Relaxed structures from a DFT study of the aqueous cleavage of the Ge-O bond of Ge(OH)3-OSi(OH)3 (a cluster model of SiGe's oxide) by H2O2 (keeping its O-O bond); 3 further explicit waters

They can include metastable forms and fragments. Learned potentials proposed many of the starting structures.

The reactants' complex (1 Ge, 14 H, 12 O and 1 Si atoms, singlet), relaxed in B3LYP-D4 in a continuum of water:
28
pbc="F F F"
O 1.055 1.935 2.887
Si 1.084 1.272 1.394
O -0.279 1.576 0.528
O 2.348 1.877 0.567
O 1.223 -0.335 1.651
Ge 0.724 -1.83 0.836
O 1.766 -3.157 1.366
O -0.956 -2.212 1.193
O 0.946 -1.675 -0.92
O -0.137 1.13 -2.158
O -0.818 -0.13 -2.3
O -3.408 0.06 -1.367
O -2.407 0.085 1.114
O 2.512 0.416 -1.734
H 1.03 2.9 2.974
H -1.114 1.103 0.806
H 2.548 1.44 -0.297
H 1.664 -3.359 2.311
H -1.528 -1.399 1.201
H 1.704 -1.093 -1.175
H -0.263 1.358 -1.196
H -0.235 -0.767 -1.802
H -2.511 -0.036 -1.765
H -3.884 -0.747 -1.616
H -3.039 0.317 1.811
H -2.914 0.066 0.256
H 3.203 0.457 -2.413
H 1.686 0.75 -2.151

The products' complex (1 Ge, 14 H, 12 O and 1 Si atoms, singlet), relaxed in B3LYP-D4 in a continuum of water:
28
pbc="F F F"
O -0.694 1.327 1.382
Si 0.55 0.559 2.137
O 0.36 0.582 3.76
O 1.936 1.326 1.752
O 0.577 -1.031 1.748
Ge -1.419 -0.043 -1.849
O -0.443 -1.428 -2.317
O -2.259 -0.153 -0.299
O -2.677 0.287 -3.045
O -0.804 2.504 -1.108
O -0.232 1.35 -1.764
O 1.697 -1.575 -0.637
O -1.758 -2.367 1.07
O 2.347 1.046 -0.922
H -1.382 0.769 0.944
H 0.06 1.399 4.185
H 2.179 1.337 0.792
H 1.47 1.244 -1.33
H -2.146 -1.045 0.152
H -2.32 0.437 -3.937
H -0.639 2.298 -0.153
H 0.346 -1.547 -1.722
H 2.359 -2.276 -0.735
H 1.033 -1.294 0.903
H -0.942 -1.986 1.468
H -2.368 -2.502 1.812
H 2.157 -0.721 -0.827
H 3.013 1.503 -1.458

An intermediate (1 Ge, 14 H, 12 O and 1 Si atoms, singlet), relaxed in B3LYP-D4 in a continuum of water:
28
pbc="F F F"
O -1.284 1.765 -0.351
Si 0.194 1.449 -0.991
O 0.213 1.577 -2.628
O 1.216 2.541 -0.304
O 0.622 -0.048 -0.619
Ge -0.029 -1.739 -0.724
O 1.007 -2.97 -1.538
O 0.778 -2.036 0.977
O -1.661 -2.121 -0.003
O -0.973 -1.385 -2.348
O -0.094 -1.058 -3.454
O -2.188 0.044 1.656
O 0.148 -0.324 2.675
O 1.566 1.848 2.405
H -1.998 0.75 1
H -0.096 2.384 -3.068
H 2.079 2.702 -0.717
H 1.66 -3.318 -0.911
H 0.565 -2.913 1.33
H -2.345 -2.148 -0.692
H 1.527 2.161 1.473
H 0.002 -0.082 -3.361
H -2.151 -0.779 1.112
H 0.47 -1.057 1.974
H 0.714 0.511 2.558
H -0.804 -0.103 2.36
H -1.645 2.664 -0.388
H 2.506 1.683 2.578

An intermediate (1 Ge, 14 H, 12 O and 1 Si atoms, singlet), relaxed in B3LYP-D4 in a continuum of water:
28
pbc="F F F"
O -0.168 2.715 1.856
Si -0.931 1.358 1.368
O -1.867 1.731 0.101
O -1.794 0.752 2.61
O 0.221 0.237 0.908
Ge 0.034 -1.735 0.481
O 1.478 -1.935 1.521
O 0.3 -1.258 -1.24
O -1.632 -1.557 1.128
O -0.063 -3.605 0.172
O -1.389 -3.985 -0.275
O 1.606 2.596 -1.868
O 2.444 1.183 0.25
O -0.66 1.072 -2.19
H 0.361 2.696 2.668
H -1.507 1.541 -0.807
H -2.055 -0.176 2.446
H 1.707 -2.874 1.61
H 0.326 -2.041 -1.813
H -2.144 -2.355 0.912
H -0.338 0.165 -1.944
H -1.319 -3.931 -1.245
H 2.221 1.73 -0.556
H 0.761 2.121 -2.059
H 1.172 0.607 0.647
H 3.04 0.484 -0.061
H -1.145 0.977 -3.023
H 1.34 3.488 -1.597
